Relaxed structures from a DFT study of H2S adsorbed on bare IrO2(110)

They can include metastable forms and reference structures, such as a clean host or a free molecule. Learned potentials proposed many of the starting structures, and made any amorphous part.

A slab (H2Ir36O72S), relaxed in r2SCAN+rVV10 with the first 36 atoms held:
111
Lattice="11.395 0 0 -4.3741 10.5221 0 0 0 26" pbc="T T F"
O 0 0 5
O 8.767 1.754 5
O 6.139 3.507 5
O 3.51 5.261 5
O 0.882 7.015 5
O -1.746 8.768 5
O 2.398 0.747 6.21
Ir 4.383 0.877 6.21
Ir 10.081 0.877 6.21
O 6.369 1.006 6.21
O -0.23 2.501 6.21
Ir 1.755 2.631 6.21
Ir 7.453 2.631 6.21
O 3.741 2.76 6.21
O 8.537 4.255 6.21
Ir -0.873 4.384 6.21
Ir 4.824 4.384 6.21
O 1.113 4.513 6.21
O 5.908 6.008 6.21
Ir 2.196 6.138 6.21
Ir 7.894 6.138 6.21
O -1.516 6.267 6.21
O 3.28 7.762 6.21
Ir -0.432 7.891 6.21
Ir 5.266 7.891 6.21
O 7.251 8.021 6.21
O 0.652 9.516 6.21
Ir -3.06 9.645 6.21
Ir 2.638 9.645 6.21
O 4.623 9.774 6.21
O 0 0 7.419
O 8.767 1.754 7.419
O 6.139 3.507 7.419
O 3.51 5.261 7.419
O 0.882 7.015 7.419
O -1.746 8.768 7.419
O 4.241 0.664 8.121
O 1.662 2.481 8.129
O -1.004 4.194 8.124
O 7.762 5.94 8.127
O 5.14 7.695 8.124
O 2.536 9.501 8.129
O 6.739 1.573 9.287
Ir 3.045 1.689 9.344
O 4.123 3.317 9.287
Ir 0.405 3.455 9.338
O 1.49 5.08 9.286
Ir 9.171 5.209 9.344
O -1.14 6.833 9.291
Ir 6.545 6.96 9.344
O 7.63 8.585 9.291
Ir 3.918 8.715 9.338
O 5.002 10.34 9.287
Ir 1.276 10.477 9.343
O 1.947 0.073 9.425
Ir 8.729 1.698 9.369
O -0.679 1.829 9.433
Ir 6.103 3.453 9.367
O 8.088 3.582 9.438
Ir 3.474 5.203 9.367
O 5.459 5.335 9.438
Ir 0.845 6.961 9.363
O 2.832 7.09 9.432
Ir -1.783 8.713 9.376
O 0.203 8.842 9.424
Ir 6.986 10.466 9.364
O 1.814 2.719 10.55
O 4.36 0.839 10.565
O -0.813 4.471 10.556
O 7.954 6.228 10.567
O 5.323 7.981 10.557
O 2.699 9.739 10.55
O 8.682 1.636 11.32
O 6.059 3.383 11.319
O 3.436 5.137 11.318
O 0.812 6.886 11.314
O -1.829 8.646 11.348
O 6.928 10.405 11.317
Ir 1.673 2.504 12.45
O 2.29 0.631 12.526
O -0.31 2.379 12.525
O 8.455 4.133 12.524
Ir -0.958 4.257 12.461
Ir 4.744 4.257 12.549
O 5.829 5.885 12.525
Ir 2.124 6.006 12.548
Ir 7.812 6.013 12.476
O 3.199 7.641 12.518
Ir -0.479 7.743 12.544
Ir 5.181 7.762 12.461
O 0.581 9.381 12.502
Ir -3.182 9.543 12.55
Ir 2.552 9.52 12.45
Ir 4.298 0.751 12.587
Ir 9.986 0.757 12.552
O 6.293 0.88 12.591
Ir 7.368 2.507 12.552
O 3.657 2.638 12.557
O 1.034 4.385 12.593
O -1.592 6.138 12.618
O 7.162 7.898 12.618
O 4.534 9.65 12.599
O 8.697 1.655 13.717
O 6.077 3.414 13.713
O 3.449 5.161 13.711
O 0.826 6.896 13.713
O 6.928 10.417 13.719
O -1.853 8.603 13.824
H -1.416 9.23 14.437
S 4.156 0.68 14.866
H 5.452 0.448 15.164

A slab (H2Ir36O72S), relaxed in r2SCAN+rVV10 with the first 36 atoms held:
111
Lattice="11.395 0 0 -4.3741 10.5221 0 0 0 26" pbc="T T F"
O 0 0 5
O 8.767 1.754 5
O 6.139 3.507 5
O 3.51 5.261 5
O 0.882 7.015 5
O -1.746 8.768 5
O 2.398 0.747 6.21
Ir 4.383 0.877 6.21
Ir 10.081 0.877 6.21
O 6.369 1.006 6.21
O -0.23 2.501 6.21
Ir 1.755 2.631 6.21
Ir 7.453 2.631 6.21
O 3.741 2.76 6.21
O 8.537 4.255 6.21
Ir -0.873 4.384 6.21
Ir 4.824 4.384 6.21
O 1.113 4.513 6.21
O 5.908 6.008 6.21
Ir 2.196 6.138 6.21
Ir 7.894 6.138 6.21
O -1.516 6.267 6.21
O 3.28 7.762 6.21
Ir -0.432 7.891 6.21
Ir 5.266 7.891 6.21
O 7.251 8.021 6.21
O 0.652 9.516 6.21
Ir -3.06 9.645 6.21
Ir 2.638 9.645 6.21
O 4.623 9.774 6.21
O 0 0 7.419
O 8.767 1.754 7.419
O 6.139 3.507 7.419
O 3.51 5.261 7.419
O 0.882 7.015 7.419
O -1.746 8.768 7.419
O 4.248 0.675 8.126
O 1.622 2.425 8.124
O -0.973 4.242 8.128
O 7.753 5.926 8.12
O 5.173 7.743 8.128
O 2.501 9.446 8.123
O 6.742 1.565 9.279
Ir 3.03 1.693 9.344
O 4.113 3.318 9.28
Ir 0.403 3.446 9.337
O 1.487 5.072 9.286
Ir 9.155 5.209 9.343
O -1.151 6.828 9.292
Ir 6.55 6.944 9.343
O 7.63 8.571 9.292
Ir 3.91 8.709 9.337
O 4.995 10.335 9.284
Ir 1.283 10.463 9.343
O 1.947 0.067 9.449
Ir 8.726 1.693 9.364
O -0.682 1.821 9.433
Ir 6.097 3.445 9.363
O 8.084 3.573 9.419
Ir 3.469 5.199 9.366
O 5.451 5.328 9.421
Ir 0.839 6.954 9.367
O 2.827 7.083 9.434
Ir -1.785 8.708 9.38
O 0.199 8.838 9.449
Ir 6.982 10.457 9.365
O 5.318 7.968 10.549
O 4.442 0.963 10.565
O 1.806 2.711 10.557
O -0.824 4.459 10.551
O 7.86 6.09 10.564
O 2.694 9.724 10.556
O 8.671 1.62 11.315
O 6.046 3.37 11.317
O 3.425 5.12 11.319
O 0.803 6.871 11.318
O -1.834 8.631 11.349
O 6.919 10.389 11.315
Ir -0.973 4.23 12.448
Ir 5.166 7.736 12.448
Ir 4.282 0.722 12.473
Ir 9.968 0.729 12.547
O -0.331 2.353 12.523
Ir 1.656 2.476 12.461
Ir 7.352 2.485 12.546
O 8.445 4.103 12.486
O 5.802 5.865 12.532
O 3.187 7.613 12.529
Ir -0.49 7.718 12.55
Ir -3.196 9.519 12.544
Ir 2.536 9.493 12.46
O 2.298 0.602 12.557
O 6.272 0.858 12.586
O 3.642 2.611 12.587
Ir 4.729 4.232 12.552
O 1.011 4.36 12.595
Ir 2.106 5.976 12.553
Ir 7.803 5.994 12.587
O -1.589 6.113 12.588
O 7.146 7.88 12.565
O 0.56 9.368 12.555
O 4.524 9.62 12.585
O 8.672 1.616 13.71
O 6.039 3.354 13.711
O 3.424 5.122 13.718
O 0.817 6.877 13.719
O 6.918 10.4 13.713
O -1.812 8.671 13.827
H -2.234 8.061 14.46
S 7.889 5.95 14.864
H 6.579 6.102 15.15

A slab (H2Ir36O72S), relaxed in r2SCAN+rVV10 with the first 36 atoms held:
111
Lattice="11.395 0 0 -4.3741 10.5221 0 0 0 26" pbc="T T F"
O 0 0 5
O 8.767 1.754 5
O 6.139 3.507 5
O 3.51 5.261 5
O 0.882 7.015 5
O -1.746 8.768 5
O 2.398 0.747 6.21
Ir 4.383 0.877 6.21
Ir 10.081 0.877 6.21
O 6.369 1.006 6.21
O -0.23 2.501 6.21
Ir 1.755 2.631 6.21
Ir 7.453 2.631 6.21
O 3.741 2.76 6.21
O 8.537 4.255 6.21
Ir -0.873 4.384 6.21
Ir 4.824 4.384 6.21
O 1.113 4.513 6.21
O 5.908 6.008 6.21
Ir 2.196 6.138 6.21
Ir 7.894 6.138 6.21
O -1.516 6.267 6.21
O 3.28 7.762 6.21
Ir -0.432 7.891 6.21
Ir 5.266 7.891 6.21
O 7.251 8.021 6.21
O 0.652 9.516 6.21
Ir -3.06 9.645 6.21
Ir 2.638 9.645 6.21
O 4.623 9.774 6.21
O 0 0 7.419
O 8.767 1.754 7.419
O 6.139 3.507 7.419
O 3.51 5.261 7.419
O 0.882 7.015 7.419
O -1.746 8.768 7.419
O 4.253 0.674 8.124
O 1.648 2.477 8.128
O -1.02 4.164 8.12
O 7.795 5.98 8.129
O 5.13 7.695 8.123
O 2.501 9.441 8.126
O 6.742 1.562 9.287
Ir 3.03 1.692 9.338
O 4.114 3.317 9.283
Ir 0.388 3.454 9.342
O 1.476 5.073 9.283
Ir 9.178 5.188 9.343
O -1.139 6.816 9.284
Ir 6.538 6.954 9.337
O 7.623 8.579 9.282
Ir 3.909 8.708 9.343
O 4.993 10.333 9.287
Ir 1.283 10.459 9.344
O 1.945 0.067 9.435
Ir 8.724 1.69 9.376
O -0.684 1.819 9.427
Ir 6.098 3.443 9.364
O 8.08 3.572 9.428
Ir 3.467 5.197 9.368
O 5.454 5.328 9.436
Ir 0.841 6.953 9.367
O 2.826 7.081 9.441
Ir -1.788 8.703 9.367
O 0.197 8.835 9.441
Ir 6.978 10.46 9.363
O 7.947 6.218 10.55
O 4.435 0.957 10.557
O 1.811 2.716 10.55
O -0.903 4.336 10.564
O 5.32 7.97 10.556
O 2.691 9.726 10.567
O 8.673 1.615 11.347
O 6.035 3.375 11.316
O 3.415 5.128 11.32
O 0.791 6.874 11.318
O -1.832 8.628 11.317
O 6.939 10.378 11.313
Ir 1.657 2.487 12.449
Ir 7.799 5.994 12.448
O 2.304 0.609 12.517
Ir 4.287 0.73 12.46
Ir 10.022 0.71 12.544
O -0.314 2.349 12.503
Ir 7.319 2.511 12.549
O 8.416 4.121 12.523
O 5.816 5.869 12.523
O 3.187 7.623 12.521
Ir -0.525 7.746 12.548
Ir 5.169 7.746 12.46
O 0.56 9.375 12.523
Ir -3.145 9.495 12.547
Ir 2.544 9.503 12.474
O 6.267 0.866 12.618
O 3.639 2.618 12.598
Ir -0.971 4.241 12.586
Ir 4.718 4.247 12.552
O 1.024 4.37 12.592
Ir 2.1 5.997 12.552
O -1.612 6.128 12.557
O 7.16 7.875 12.592
O 4.535 9.628 12.618
O 6.033 3.384 13.718
O 3.428 5.144 13.716
O 0.808 6.903 13.713
O -1.82 8.65 13.71
O 6.952 10.384 13.713
O 8.646 1.568 13.824
H 9.08 2.194 14.439
S -1.121 4.175 14.865
H 0.169 3.923 15.171

A slab (H2Ir36O72S), relaxed in r2SCAN+rVV10 with the first 36 atoms held:
111
Lattice="11.395 0 0 -4.3741 10.5221 0 0 0 26" pbc="T T F"
O 0 0 5
O 8.767 1.754 5
O 6.139 3.507 5
O 3.51 5.261 5
O 0.882 7.015 5
O -1.746 8.768 5
O 2.398 0.747 6.21
Ir 4.383 0.877 6.21
Ir 10.081 0.877 6.21
O 6.369 1.006 6.21
O -0.23 2.501 6.21
Ir 1.755 2.631 6.21
Ir 7.453 2.631 6.21
O 3.741 2.76 6.21
O 8.537 4.255 6.21
Ir -0.873 4.384 6.21
Ir 4.824 4.384 6.21
O 1.113 4.513 6.21
O 5.908 6.008 6.21
Ir 2.196 6.138 6.21
Ir 7.894 6.138 6.21
O -1.516 6.267 6.21
O 3.28 7.762 6.21
Ir -0.432 7.891 6.21
Ir 5.266 7.891 6.21
O 7.251 8.021 6.21
O 0.652 9.516 6.21
Ir -3.06 9.645 6.21
Ir 2.638 9.645 6.21
O 4.623 9.774 6.21
O 0 0 7.419
O 8.767 1.754 7.419
O 6.139 3.507 7.419
O 3.51 5.261 7.419
O 0.882 7.015 7.419
O -1.746 8.768 7.419
O 4.248 0.681 8.123
O 1.619 2.427 8.126
O -1.003 4.181 8.124
O 7.786 5.985 8.128
O 5.119 7.671 8.12
O 2.538 9.488 8.128
O 6.741 1.565 9.282
Ir 3.027 1.694 9.343
O 4.111 3.318 9.287
Ir 0.401 3.445 9.344
O 1.486 5.069 9.287
Ir 9.169 5.199 9.338
O -1.142 6.825 9.283
Ir 6.527 6.961 9.342
O 7.615 8.58 9.283
Ir 3.922 8.696 9.343
O 5 10.323 9.284
Ir 1.281 10.462 9.337
O 1.944 0.067 9.44
Ir 8.725 1.688 9.367
O -0.685 1.82 9.441
Ir 6.096 3.446 9.363
O 8.083 3.574 9.435
Ir 3.468 5.198 9.376
O 5.454 5.327 9.427
Ir 0.841 6.951 9.364
O 2.823 7.08 9.428
Ir -1.789 8.705 9.368
O 0.198 8.836 9.436
Ir 6.98 10.46 9.367
O 2.69 9.725 10.55
O 4.437 0.955 10.556
O 1.809 2.711 10.567
O -0.821 4.465 10.557
O 7.949 6.223 10.55
O 5.235 7.843 10.564
O 8.681 1.614 11.317
O 6.057 3.364 11.313
O 3.416 5.123 11.347
O 0.779 6.883 11.317
O -1.841 8.635 11.32
O 6.93 10.382 11.318
Ir 7.796 5.995 12.449
Ir 2.542 9.501 12.448
O 2.305 0.609 12.522
Ir 4.286 0.732 12.46
Ir 9.988 0.732 12.548
O -0.322 2.36 12.523
Ir 1.662 2.489 12.474
Ir 7.368 2.481 12.547
O 8.443 4.117 12.517
Ir -0.97 4.238 12.46
Ir 4.766 4.218 12.543
O 5.825 5.857 12.502
Ir 2.062 6.019 12.549
O 3.16 7.629 12.525
O 0.559 9.377 12.524
O 6.278 0.86 12.592
O 3.653 2.614 12.617
O 1.011 4.374 12.618
O -1.617 6.125 12.598
Ir 5.168 7.749 12.587
Ir -0.539 7.754 12.552
O 7.163 7.878 12.592
Ir -3.157 9.505 12.552
O 4.527 9.636 12.556
O 8.693 1.636 13.71
O 6.07 3.37 13.712
O 0.776 6.892 13.718
O -1.829 8.652 13.716
O 6.946 10.41 13.712
O 3.389 5.075 13.824
H 3.823 5.698 14.441
S 5.024 7.687 14.866
H 6.317 7.448 15.168

A slab (H2Ir36O72S), relaxed in r2SCAN+rVV10 with the first 36 atoms held:
111
Lattice="11.395 0 0 -4.3741 10.5221 0 0 0 26" pbc="T T F"
O 0 0 5
O 8.767 1.754 5
O 6.139 3.507 5
O 3.51 5.261 5
O 0.882 7.015 5
O -1.746 8.768 5
O 2.398 0.747 6.21
Ir 4.383 0.877 6.21
Ir 10.081 0.877 6.21
O 6.369 1.006 6.21
O -0.23 2.501 6.21
Ir 1.755 2.631 6.21
Ir 7.453 2.631 6.21
O 3.741 2.76 6.21
O 8.537 4.255 6.21
Ir -0.873 4.384 6.21
Ir 4.824 4.384 6.21
O 1.113 4.513 6.21
O 5.908 6.008 6.21
Ir 2.196 6.138 6.21
Ir 7.894 6.138 6.21
O -1.516 6.267 6.21
O 3.28 7.762 6.21
Ir -0.432 7.891 6.21
Ir 5.266 7.891 6.21
O 7.251 8.021 6.21
O 0.652 9.516 6.21
Ir -3.06 9.645 6.21
Ir 2.638 9.645 6.21
O 4.623 9.774 6.21
O 0 0 7.419
O 8.767 1.754 7.419
O 6.139 3.507 7.419
O 3.51 5.261 7.419
O 0.882 7.015 7.419
O -1.746 8.768 7.419
O 4.246 0.672 8.125
O 1.619 2.42 8.123
O -0.989 4.209 8.126
O 7.753 5.926 8.121
O 5.149 7.716 8.125
O 2.494 9.439 8.123
O 6.739 1.562 9.279
Ir 3.028 1.69 9.342
O 4.111 3.316 9.279
Ir 0.402 3.442 9.337
O 1.484 5.069 9.281
Ir 9.158 5.201 9.34
O -1.153 6.822 9.284
Ir 6.544 6.946 9.34
O 7.624 8.569 9.284
Ir 3.906 8.707 9.336
O 4.992 10.332 9.28
Ir 1.28 10.46 9.342
O 1.942 0.064 9.448
Ir 8.724 1.689 9.368
O -0.685 1.818 9.441
Ir 6.096 3.443 9.368
O 8.083 3.571 9.428
Ir 3.466 5.197 9.368
O 5.451 5.327 9.429
Ir 0.837 6.949 9.371
O 2.824 7.08 9.442
Ir -1.79 8.703 9.371
O 0.195 8.833 9.448
Ir 6.977 10.455 9.371
O -0.816 4.466 10.548
O 5.322 7.979 10.545
O 4.444 0.968 10.562
O 1.808 2.709 10.558
O 7.876 6.11 10.562
O 2.69 9.726 10.557
O 8.669 1.607 11.321
O 6.041 3.362 11.322
O 3.409 5.116 11.322
O 0.787 6.872 11.324
O -1.844 8.624 11.325
O 6.924 10.381 11.323
Ir -0.972 4.224 12.445
Ir 5.15 7.741 12.443
O 2.298 0.594 12.534
Ir 4.277 0.723 12.467
O -0.33 2.349 12.525
Ir 1.653 2.473 12.463
O 8.45 4.089 12.498
O 5.785 5.867 12.497
O 3.174 7.616 12.524
O 0.545 9.368 12.533
Ir 2.526 9.494 12.461
Ir 9.975 0.722 12.554
O 6.264 0.859 12.604
Ir 7.353 2.479 12.551
O 3.64 2.609 12.606
Ir 4.72 4.234 12.55
O 1.009 4.358 12.601
Ir 2.091 5.984 12.555
Ir 7.788 5.987 12.552
O -1.603 6.108 12.576
Ir -0.535 7.735 12.554
O 7.134 7.88 12.576
Ir -3.167 9.492 12.552
O 4.514 9.622 12.598
O 8.674 1.62 13.718
O 6.067 3.404 13.724
O 3.428 5.135 13.721
O 0.792 6.885 13.72
O -1.862 8.598 13.727
O 6.929 10.384 13.721
S 7.759 5.884 14.857
H 6.448 5.675 15.118
H 7.733 7.201 15.172

A slab (H2Ir36O72S), relaxed in r2SCAN+rVV10 with the first 36 atoms held:
111
Lattice="11.395 0 0 -4.3741 10.5221 0 0 0 26" pbc="T T F"
O 0 0 5
O 8.767 1.754 5
O 6.139 3.507 5
O 3.51 5.261 5
O 0.882 7.015 5
O -1.746 8.768 5
O 2.398 0.747 6.21
Ir 4.383 0.877 6.21
Ir 10.081 0.877 6.21
O 6.369 1.006 6.21
O -0.23 2.501 6.21
Ir 1.755 2.631 6.21
Ir 7.453 2.631 6.21
O 3.741 2.76 6.21
O 8.537 4.255 6.21
Ir -0.873 4.384 6.21
Ir 4.824 4.384 6.21
O 1.113 4.513 6.21
O 5.908 6.008 6.21
Ir 2.196 6.138 6.21
Ir 7.894 6.138 6.21
O -1.516 6.267 6.21
O 3.28 7.762 6.21
Ir -0.432 7.891 6.21
Ir 5.266 7.891 6.21
O 7.251 8.021 6.21
O 0.652 9.516 6.21
Ir -3.06 9.645 6.21
Ir 2.638 9.645 6.21
O 4.623 9.774 6.21
O 0 0 7.419
O 8.767 1.754 7.419
O 6.139 3.507 7.419
O 3.51 5.261 7.419
O 0.882 7.015 7.419
O -1.746 8.768 7.419
O 4.255 0.677 8.123
O 1.648 2.479 8.129
O -1.019 4.165 8.12
O 7.794 5.98 8.128
O 5.129 7.694 8.124
O 2.502 9.442 8.126
O 6.743 1.563 9.287
Ir 3.03 1.692 9.337
O 4.114 3.318 9.282
Ir 0.386 3.453 9.343
O 1.475 5.073 9.284
Ir 9.18 5.192 9.343
O -1.139 6.819 9.284
Ir 6.538 6.955 9.338
O 7.623 8.58 9.284
Ir 3.909 8.708 9.344
O 4.993 10.333 9.287
Ir 1.285 10.461 9.343
O 1.945 0.068 9.435
Ir 8.725 1.691 9.376
O -0.685 1.818 9.428
Ir 6.099 3.445 9.363
O 8.082 3.574 9.427
Ir 3.466 5.198 9.367
O 5.454 5.329 9.434
Ir 0.841 6.954 9.367
O 2.826 7.082 9.44
Ir -1.788 8.704 9.368
O 0.198 8.836 9.44
Ir 6.978 10.46 9.364
O 4.435 0.957 10.556
O 1.809 2.71 10.55
O -0.905 4.338 10.565
O 7.951 6.222 10.55
O 5.32 7.971 10.557
O 2.692 9.726 10.566
O 8.676 1.615 11.347
O 6.038 3.379 11.313
O 3.415 5.129 11.317
O 0.789 6.878 11.318
O -1.832 8.63 11.32
O 6.939 10.378 11.317
Ir 1.659 2.489 12.449
Ir 7.8 5.994 12.449
O 2.305 0.61 12.524
Ir 4.287 0.733 12.459
Ir 10.023 0.708 12.549
O -0.307 2.34 12.527
Ir 7.322 2.514 12.544
O 8.429 4.121 12.504
Ir 4.719 4.25 12.547
O 5.817 5.87 12.518
Ir 2.099 5.998 12.548
O 3.186 7.625 12.523
Ir 5.168 7.747 12.46
O 0.56 9.378 12.522
Ir 2.543 9.506 12.474
O 6.268 0.87 12.616
O 3.641 2.621 12.592
Ir -0.967 4.24 12.588
O 1.022 4.373 12.556
O -1.614 6.132 12.591
Ir -0.524 7.75 12.552
O 7.16 7.874 12.598
Ir -3.145 9.495 12.552
O 4.533 9.628 12.617
O 6.039 3.392 13.713
O 3.43 5.148 13.71
O 0.809 6.905 13.713
O -1.821 8.649 13.716
O 6.948 10.378 13.718
O 8.639 1.567 13.823
H 9.044 2.203 14.447
S -0.971 4.084 14.868
H -1.698 5.18 15.168

A slab (H2Ir36O72S), relaxed in vdW-DF2 with the first 36 atoms held:
111
Lattice="11.7722 0 0 -4.5189 10.8703 0 0 0 26.8606" pbc="T T F"
O 0 0 5.165
O 9.057 1.812 5.165
O 6.342 3.623 5.165
O 3.626 5.435 5.165
O 0.911 7.247 5.165
O -1.804 9.058 5.165
O 2.477 0.772 6.416
Ir 4.528 0.906 6.416
Ir 10.415 0.906 6.416
O 6.58 1.039 6.416
O -0.238 2.584 6.416
Ir 1.813 2.718 6.416
Ir 7.7 2.718 6.416
O 3.865 2.851 6.416
O 8.82 4.396 6.416
Ir -0.902 4.529 6.416
Ir 4.984 4.529 6.416
O 1.15 4.662 6.416
O 6.104 6.207 6.416
Ir 2.269 6.341 6.416
Ir 8.155 6.341 6.416
O -1.566 6.474 6.416
O 3.389 8.019 6.416
Ir -0.446 8.152 6.416
Ir 5.44 8.152 6.416
O 7.491 8.287 6.416
O 0.674 9.831 6.416
Ir -3.161 9.964 6.416
Ir 2.725 9.964 6.416
O 4.776 10.098 6.416
O 0 0 7.665
O 9.057 1.812 7.665
O 6.342 3.623 7.665
O 3.626 5.435 7.665
O 0.911 7.247 7.665
O -1.804 9.058 7.665
O 4.393 0.703 8.415
O 1.679 2.51 8.413
O -1.035 4.337 8.418
O 8.016 6.131 8.415
O 5.314 7.957 8.417
O 2.586 9.762 8.413
O 6.964 1.616 9.602
O 4.249 3.428 9.602
O 1.535 5.239 9.602
O -1.188 7.051 9.607
O 7.878 8.856 9.607
O 5.16 10.675 9.601
Ir 3.131 1.75 9.668
Ir 9.016 1.749 9.686
Ir 0.417 3.56 9.664
Ir 6.301 3.561 9.688
Ir 3.585 5.373 9.687
Ir 9.466 5.378 9.67
Ir 0.869 7.184 9.69
Ir 6.763 7.181 9.669
Ir -1.845 8.996 9.69
Ir 4.039 8.998 9.663
Ir 1.325 10.81 9.668
Ir 7.212 10.806 9.69
O 2.011 0.072 9.768
O -0.704 1.883 9.763
O 8.353 3.693 9.752
O 5.635 5.507 9.752
O 2.921 7.319 9.763
O 0.206 9.131 9.768
O 4.582 0.985 10.93
O 1.863 2.788 10.926
O -0.846 4.603 10.915
O 8.137 6.316 10.937
O 5.487 8.232 10.913
O 2.771 10.037 10.925
O 8.97 1.675 11.709
O 6.253 3.489 11.711
O 3.535 5.303 11.71
O 0.83 7.121 11.713
O -1.888 8.931 11.714
O 7.168 10.745 11.712
Ir 4.434 0.764 12.919
Ir 1.724 2.572 12.915
Ir -0.986 4.378 12.892
Ir 5.334 8.016 12.892
Ir 2.625 9.826 12.914
O 2.392 0.635 13.014
Ir 10.319 0.762 12.995
O -0.321 2.447 13.004
Ir 7.61 2.578 12.991
O 8.75 4.242 12.961
Ir 4.89 4.391 12.991
O 5.991 6.084 12.97
Ir 2.175 6.199 12.997
Ir 8.063 6.202 12.985
O -1.638 6.323 13.023
O 3.296 7.891 13.005
Ir -0.536 8.011 12.994
O 7.381 8.157 13.025
O 0.581 9.7 13.015
Ir -3.258 9.825 12.992
O 6.483 0.901 13.065
O 3.773 2.709 13.065
O 1.056 4.514 13.062
O 4.675 9.954 13.058
O 8.973 1.688 14.188
O 6.283 3.535 14.193
O 3.551 5.316 14.191
O 0.828 7.122 14.191
O -1.917 8.891 14.201
O 7.168 10.74 14.19
S 8.114 6.133 15.397
H 8.464 7.428 15.63
H 6.809 6.324 15.714

A slab (H2Ir36O72S), relaxed in RPBE with the first 36 atoms held:
111
Lattice="11.5876 0 0 -4.448 10.6999 0 0 0 26.4394" pbc="T T F"
O 0 0 5.085
O 8.915 1.784 5.085
O 6.243 3.566 5.085
O 3.569 5.35 5.085
O 0.897 7.134 5.085
O -1.776 8.916 5.085
O 2.438 0.76 6.315
Ir 4.457 0.892 6.315
Ir 10.251 0.892 6.315
O 6.477 1.023 6.315
O -0.234 2.543 6.315
Ir 1.785 2.675 6.315
Ir 7.579 2.675 6.315
O 3.804 2.807 6.315
O 8.681 4.327 6.315
Ir -0.888 4.458 6.315
Ir 4.905 4.458 6.315
O 1.132 4.589 6.315
O 6.008 6.109 6.315
Ir 2.233 6.242 6.315
Ir 8.027 6.242 6.315
O -1.542 6.373 6.315
O 3.335 7.893 6.315
Ir -0.439 8.024 6.315
Ir 5.355 8.024 6.315
O 7.373 8.157 6.315
O 0.663 9.677 6.315
Ir -3.112 9.808 6.315
Ir 2.683 9.808 6.315
O 4.701 9.939 6.315
O 0 0 7.544
O 8.915 1.784 7.544
O 6.243 3.566 7.544
O 3.569 5.35 7.544
O 0.897 7.134 7.544
O -1.776 8.916 7.544
O 4.341 0.717 8.278
O 1.668 2.495 8.276
O -0.999 4.301 8.281
O 7.904 6.056 8.282
O 5.253 7.862 8.281
O 2.562 9.633 8.275
O 6.869 1.612 9.469
Ir 3.095 1.742 9.512
Ir 8.887 1.741 9.538
O 4.197 3.395 9.469
Ir 0.423 3.523 9.508
Ir 6.214 3.525 9.539
O 1.525 5.178 9.47
Ir 3.541 5.308 9.538
Ir 9.328 5.315 9.521
O -1.156 6.961 9.476
Ir 0.868 7.09 9.541
Ir 6.672 7.087 9.52
O 7.769 8.738 9.475
Ir -1.804 8.874 9.541
Ir 3.989 8.876 9.507
O 5.093 10.529 9.469
Ir 1.317 10.659 9.512
Ir 7.111 10.656 9.541
O 1.991 0.088 9.6
O -0.682 1.871 9.594
O 8.233 3.654 9.588
O 5.559 5.439 9.588
O 2.887 7.222 9.594
O 0.214 9.006 9.6
O 1.84 2.756 10.75
O -0.826 4.541 10.743
O 5.407 8.113 10.741
O 2.736 9.891 10.749
O 4.52 0.985 10.754
O 8.022 6.235 10.775
O 8.856 1.69 11.535
O 6.181 3.474 11.538
O 3.506 5.26 11.536
O 0.842 7.047 11.538
O -1.832 8.831 11.539
O 7.08 10.615 11.537
Ir 4.391 0.794 12.707
Ir 1.722 2.575 12.702
Ir -0.946 4.355 12.685
Ir 5.28 7.933 12.684
Ir 2.612 9.713 12.701
O 2.383 0.672 12.815
Ir 10.186 0.794 12.797
O -0.289 2.455 12.809
Ir 7.517 2.578 12.793
O 8.641 4.218 12.782
Ir 4.839 4.363 12.793
O 5.924 6.032 12.789
Ir 2.168 6.145 12.798
Ir 7.962 6.147 12.812
O -1.586 6.264 12.835
O 3.275 7.811 12.809
Ir -0.5 7.928 12.794
O 7.29 8.071 12.839
O 0.602 9.593 12.815
Ir -3.178 9.716 12.793
O 6.407 0.923 12.864
O 3.737 2.704 12.865
O 1.063 4.484 12.863
O 4.628 9.836 12.86
O 8.856 1.697 13.973
O 6.202 3.507 13.977
O 3.518 5.269 13.976
O 0.845 7.058 13.974
O -1.848 8.809 13.98
O 7.086 10.619 13.975
S 7.998 6.062 15.16
H 6.68 5.974 15.482
H 8.085 7.385 15.474
